Relaxed surfaces of Y10N12Hf (I4mm)

Miller indices refer to the conventional cell with roughly a = 3.4 Å, c = 115.0 Å. A slab's termination, or an adsorbate's site, needn't be the most stable one. Unless it was free, the lattice is the bulk crystal's, which may come from another functional.

A (114) slab (10 Hf, 120 N and 100 Y atoms), relaxed in r2SCAN with the first 82 atoms held:
230
Lattice="4.841 0 0 2.4205 57.6666 0 0 0 27.4146" pbc="T T F"
Y 2.42 46.406 11.56
N 4.841 46.565 11.574
N 4.841 19.213 11.698
Y 2.42 19.309 11.707
N 2.42 48.782 11.76
Hf 4.841 48.774 11.76
N 2.42 21.672 11.906
Y 4.841 21.741 11.911
N 4.841 50.881 11.937
Y 2.42 51.129 11.958
N 4.841 24.14 12.114
Y 2.42 24.183 12.117
N 2.42 53.618 12.168
N 2.42 26.601 12.321
Y 4.841 26.625 12.323
N 2.42 54.737 12.262
Y 2.42 29.068 12.529
N 4.841 29.06 12.528
Y 2.42 57.251 12.474
N 4.841 57.415 12.488
Y 2.42 2.034 12.68
N 4.841 2.126 12.688
N 2.42 31.518 12.735
Y 4.841 31.513 12.735
Y 4.841 4.489 12.887
N 2.42 4.613 12.898
Y 2.42 33.957 12.941
N 4.841 33.977 12.942
Y 2.42 6.958 13.095
N 4.841 7.083 13.106
N 2.42 36.437 13.149
Y 4.841 36.401 13.146
Y 4.841 9.414 13.302
N 2.42 9.544 13.313
Y 2.42 38.844 13.352
N 4.841 38.899 13.357
Y 2.42 11.908 13.512
N 4.841 12.097 13.528
Y 4.841 41.289 13.558
N 2.42 41.367 13.565
N 2.42 14.272 13.711
Hf 4.841 14.273 13.711
Y 2.42 43.728 13.764
N 4.841 43.827 13.772
N 4.841 16.456 13.895
Y 2.42 16.634 13.91
Y 4.841 46.203 13.972
N 2.42 46.362 13.986
N 2.42 19.01 14.11
Y 4.841 19.105 14.118
Hf 2.42 48.571 14.172
N 4.841 48.579 14.172
Y 2.42 21.538 14.323
N 4.841 21.469 14.318
N 2.42 50.678 14.349
Y 4.841 50.926 14.37
N 2.42 23.937 14.526
Y 4.841 23.979 14.529
N 4.841 53.415 14.58
Y 2.42 26.422 14.735
N 4.841 26.397 14.733
N 4.841 54.534 14.674
N 2.42 28.857 14.94
Y 4.841 28.865 14.941
Y 4.841 57.048 14.886
N 2.42 57.212 14.9
Y 4.841 1.831 15.092
N 2.42 1.923 15.1
Y 2.42 31.309 15.147
N 4.841 31.315 15.147
Y 2.42 4.286 15.299
N 4.841 4.41 15.31
N 2.42 33.773 15.354
Y 4.841 33.754 15.353
Y 4.841 6.755 15.507
N 2.42 6.879 15.518
Y 2.42 36.198 15.558
N 4.841 36.234 15.561
Y 2.42 9.211 15.714
N 4.841 9.341 15.725
Y 4.841 38.641 15.764
N 2.42 38.696 15.769
N 2.417 0.311 7.808
Y 4.839 0.264 7.77
Y 4.841 32.247 7.837
Y 2.418 2.558 7.909
N 4.839 2.579 7.931
N 2.42 32.266 7.91
Y 4.839 4.976 8.093
N 2.418 5.078 8.131
Y 2.42 34.506 8.145
N 4.841 34.47 8.168
Y 2.419 7.414 8.293
N 4.838 7.524 8.33
Y 4.84 36.903 8.346
N 2.42 36.946 8.379
Y 4.841 9.841 8.504
Y 2.42 39.307 8.547
N 2.412 9.983 8.552
N 4.84 39.348 8.585
Y 2.433 12.346 8.757
N 4.824 12.553 8.804
Y 4.84 41.729 8.755
N 2.418 41.812 8.785
Y 2.421 44.145 8.966
N 4.836 44.257 9.006
N 2.267 14.655 9.223
N 4.827 16.808 9.161
Y 2.433 17.006 9.158
Y 4.851 46.609 9.174
N 2.404 46.777 9.213
Hf 4.953 14.651 9.261
N 2.413 19.393 9.349
Y 4.842 19.501 9.341
Y 2.42 21.925 9.537
N 4.84 21.842 9.553
Hf 2.505 48.92 9.649
N 4.719 48.945 9.604
N 2.387 50.971 9.638
Y 4.841 24.363 9.74
Y 4.843 51.242 9.676
N 2.42 24.303 9.764
Y 2.42 26.798 9.947
N 4.838 0.006 10.014
N 4.841 26.764 9.976
N 4.802 53.766 9.957
Y 2.42 31.638 10.117
N 4.841 31.655 10.094
N 4.798 54.887 10.054
Y 4.838 57.484 10.054
N 2.42 29.15 10.195
Y 4.841 29.176 10.153
Y 4.84 2.312 10.306
N 2.419 2.379 10.264
N 4.84 4.821 10.432
Y 2.419 4.752 10.472
N 2.42 34.226 10.501
Y 4.841 34.201 10.525
N 2.419 7.272 10.646
Y 4.84 7.202 10.675
Y 2.42 36.646 10.726
N 4.841 36.648 10.682
Y 2.42 9.645 10.883
N 4.84 9.714 10.85
N 2.42 39.116 10.9
Y 4.84 39.091 10.931
Y 4.839 12.061 11.145
N 2.427 12.237 11.116
Y 2.42 41.521 11.137
N 4.84 41.565 11.105
N 2.42 44.024 11.311
Y 4.84 43.954 11.347
Hf 2.425 14.469 11.408
N 4.843 14.467 11.359
N 2.427 16.71 11.493
Y 4.838 16.875 11.559
Y 4.843 11.664 15.865
N 2.413 11.844 15.924
Hf 2.417 14.082 16.014
Y 2.423 41.087 15.975
N 4.843 41.129 16.02
N 4.839 14.075 16.062
Y 4.846 43.513 16.181
N 2.425 43.574 16.22
N 2.414 16.307 16.307
Y 4.844 16.479 16.275
Y 2.43 45.923 16.313
N 4.842 46.1 16.372
Hf 4.849 48.354 16.424
Y 2.421 18.874 16.533
N 2.422 48.362 16.458
N 4.842 18.827 16.576
Y 4.842 21.297 16.742
N 4.847 50.503 16.714
Y 2.44 50.85 16.693
N 2.422 21.262 16.778
N 2.537 53.286 16.839
Y 2.421 23.734 16.948
N 4.842 23.728 16.995
N 2.533 54.41 16.979
Y 4.842 26.18 17.15
N 2.421 26.148 17.175
Y 2.42 56.944 17.177
N 4.849 57.153 17.16
N 4.843 1.775 17.443
Y 2.421 1.676 17.476
N 2.421 31.218 17.479
Y 4.841 31.205 17.523
N 2.423 4.275 17.648
Y 2.421 28.743 17.558
N 4.841 28.713 17.583
Y 4.842 4.116 17.674
Y 2.421 33.582 17.729
N 4.841 33.599 17.696
Y 2.421 6.583 17.881
N 4.844 6.729 17.86
Y 4.842 36.021 17.938
N 2.421 36.06 17.906
Y 4.839 9.026 18.081
N 2.43 9.178 18.062
Y 2.422 38.45 18.141
N 4.843 38.496 18.12
N 2.577 13.89 18.197
Hf 4.727 13.895 18.161
Y 2.407 11.537 18.263
N 4.86 11.751 18.256
N 2.426 40.972 18.344
Y 4.845 40.883 18.356
N 4.855 43.436 18.535
N 4.856 15.998 18.625
Y 2.426 43.313 18.559
Hf 2.342 48.163 18.552
N 4.997 48.177 18.627
Y 2.407 16.193 18.668
Y 4.839 45.811 18.717
N 2.452 45.983 18.695
N 2.429 18.558 18.88
Y 4.84 18.673 18.916
N 2.499 50.177 18.944
Y 4.858 50.411 18.969
N 4.843 21.009 19.096
Y 2.422 21.077 19.126
N 5.431 52.97 19.207
N 2.422 23.426 19.3
Y 4.842 23.482 19.329
N 5.643 54.049 19.373
Y 2.421 25.873 19.529
N 4.842 25.902 19.509
N 2.421 28.108 19.767
Y 4.842 28.13 19.838

A (116) slab (10 Hf, 120 N and 100 Y atoms), relaxed in r2SCAN with the first 150 atoms held:
230
Lattice="4.841 0 0 0 57.9201 0 0 0 31.7935" pbc="T T F"
N 0 14.31 11.899
Hf 2.42 14.312 11.9
Y 0 34.011 11.949
N 2.42 34.03 11.952
N 2.42 16.485 12.174
Y 0 16.662 12.196
Y 2.42 36.444 12.257
N 0 36.48 12.261
N 0 19.028 12.495
Y 2.42 19.123 12.507
Y 0 57.304 12.453
N 2.42 57.467 12.473
Y 0 38.877 12.564
N 2.42 38.931 12.571
Y 2.42 1.823 12.761
N 0 1.915 12.773
Y 0 21.545 12.814
N 2.42 21.476 12.805
Y 2.42 41.311 12.872
N 0 41.389 12.881
Y 0 4.267 13.07
N 2.42 4.39 13.085
N 0 23.933 13.115
Y 2.42 23.976 13.121
Y 0 43.739 13.178
N 2.42 43.838 13.191
Y 2.42 6.725 13.381
N 0 6.849 13.396
Y 0 26.407 13.428
N 2.42 26.383 13.425
Y 2.42 46.203 13.49
N 0 46.361 13.51
Y 0 9.17 13.69
N 2.42 9.3 13.706
N 0 28.831 13.734
Y 2.42 28.84 13.735
Hf 0 48.561 13.788
N 2.42 48.568 13.789
Y 2.42 11.653 14.003
N 0 11.842 14.027
Y 0 31.273 14.043
N 2.42 31.279 14.044
N 0 50.658 14.053
Y 2.42 50.905 14.084
Hf 0 14.009 14.301
N 2.42 14.007 14.301
N 0 33.727 14.353
Y 2.42 33.707 14.35
N 2.42 53.383 14.397
N 2.42 54.498 14.538
N 0 16.181 14.576
Y 2.42 16.359 14.598
Y 0 36.141 14.658
N 2.42 36.176 14.662
N 2.42 18.724 14.897
Y 0 18.819 14.909
Y 2.42 57 14.854
N 0 57.164 14.875
N 0 38.627 14.972
Y 2.42 38.573 14.965
Y 0 1.52 15.162
N 2.42 1.611 15.174
N 0 21.173 15.206
Y 2.42 21.241 15.215
Y 0 41.007 15.273
N 2.42 41.085 15.283
Y 2.42 3.964 15.471
N 0 4.087 15.487
N 2.42 23.63 15.517
Y 0 23.672 15.522
Y 2.42 43.435 15.58
N 0 43.534 15.592
Y 0 6.422 15.782
N 2.42 6.546 15.798
N 0 26.08 15.826
Y 2.42 26.104 15.829
Y 0 45.9 15.891
N 2.42 46.058 15.911
Y 2.42 8.867 16.091
N 0 8.997 16.107
Y 0 28.536 16.137
N 2.42 28.528 16.136
N 0 48.265 16.19
Hf 2.42 48.257 16.189
Y 0 11.35 16.405
N 2.42 11.539 16.429
N 0 30.975 16.445
Y 2.42 30.97 16.444
N 2.42 50.355 16.454
Y 0 50.602 16.485
N 0 13.704 16.702
Hf 2.42 13.705 16.702
Y 0 33.404 16.752
N 2.42 33.423 16.754
N 0 53.08 16.799
N 0 54.194 16.939
N 2.42 15.878 16.977
Y 0 16.055 16.999
Y 2.42 35.837 17.059
N 0 35.873 17.064
N 0 18.421 17.298
Y 2.42 18.516 17.31
Y 0 56.697 17.256
N 2.42 56.86 17.276
Y 0 38.27 17.367
N 2.42 38.324 17.374
Y 2.42 1.216 17.564
N 0 1.308 17.575
Y 0 20.938 17.616
N 2.42 20.869 17.608
Y 2.42 40.704 17.674
N 0 40.782 17.684
Y 0 3.661 17.873
N 2.42 3.783 17.888
N 0 23.326 17.918
Y 2.42 23.369 17.923
Y 0 43.132 17.981
N 2.42 43.231 17.994
Y 2.42 6.118 18.183
N 0 6.242 18.199
Y 0 25.8 18.231
N 2.42 25.776 18.228
Y 2.42 45.596 18.293
N 0 45.754 18.313
Y 0 8.564 18.492
N 2.42 8.693 18.509
N 0 28.225 18.537
Y 2.42 28.233 18.538
Hf 0 47.954 18.591
N 2.42 47.961 18.591
Y 2.42 11.046 18.806
N 0 11.235 18.83
Y 0 30.667 18.846
N 2.42 30.672 18.846
N 0 50.051 18.856
Y 2.42 50.298 18.887
Hf 0 13.402 19.104
N 2.42 13.4 19.104
N 0 33.12 19.156
Y 2.42 33.1 19.153
N 2.42 52.776 19.2
N 2.42 53.891 19.341
N 0 15.575 19.378
Y 2.42 15.752 19.401
Y 0 35.534 19.461
N 2.42 35.569 19.465
N 2.42 18.118 19.7
Y 0 18.213 19.712
N 0 38.02 19.775
Y 2.42 37.966 19.768
Y 0 0.276 7.77
N 2.42 0.314 7.816
N 0 2.552 8.029
Y 2.42 2.578 7.986
Y 0 4.987 8.3
N 2.42 5.028 8.338
Y 2.42 7.396 8.606
N 0 7.455 8.638
Y 0 9.794 8.913
N 2.42 9.896 8.953
Y 2.42 12.27 9.242
N 0 12.462 9.295
Hf 0 14.555 9.807
N 2.42 14.569 9.76
N 0 16.723 9.824
Y 2.42 16.926 9.824
N 0 57.802 10.034
Y 2.42 57.772 10.038
N 2.42 19.302 10.157
Y 0 19.421 10.152
N 2.42 2.225 10.347
Y 0 2.241 10.388
Y 2.42 21.839 10.449
N 0 21.745 10.46
N 0 4.674 10.627
Y 2.42 4.662 10.667
N 2.42 24.211 10.775
Y 0 24.277 10.756
N 2.42 7.117 10.942
Y 0 7.087 10.98
N 0 26.662 11.087
Y 2.42 26.708 11.062
N 0 9.559 11.243
Y 2.42 9.511 11.284
Y 0 29.142 11.37
N 2.42 29.116 11.397
Y 0 11.908 11.632
N 2.42 12.066 11.597
N 0 31.566 11.705
Y 2.42 31.576 11.669
N 0 20.556 19.952
Y 2.42 20.635 19.988
Y 0 40.398 20.084
N 2.42 40.436 20.132
N 2.42 23.021 20.254
Y 0 23.071 20.289
Y 2.42 42.814 20.39
N 0 42.868 20.435
N 0 25.471 20.561
Y 2.42 25.502 20.597
Y 0 45.213 20.618
N 2.42 45.38 20.682
Hf 2.42 47.624 20.846
Y 0 27.936 20.905
N 2.42 27.922 20.87
N 0 47.644 20.867
N 0 30.372 21.179
Y 2.42 30.371 21.213
N 2.42 49.783 21.219
Y 0 50.066 21.21
Y 0 32.805 21.52
N 2.42 32.82 21.488
N 0 52.56 21.507
N 0 53.665 21.632
Y 2.42 35.239 21.828
N 0 35.27 21.798
Y 0 37.665 22.136
N 2.42 37.71 22.116
N 0 40.173 22.444
Y 2.42 40.09 22.455
N 2.42 42.623 22.737
Y 0 42.508 22.757
Y 2.42 44.994 23.019
N 0 45.163 23.002
Hf 0 47.339 22.955
N 2.42 47.349 23.031
N 0 49.349 23.426
Y 2.42 49.545 23.477
N 2.42 52.135 23.891
N 2.42 53.241 23.963
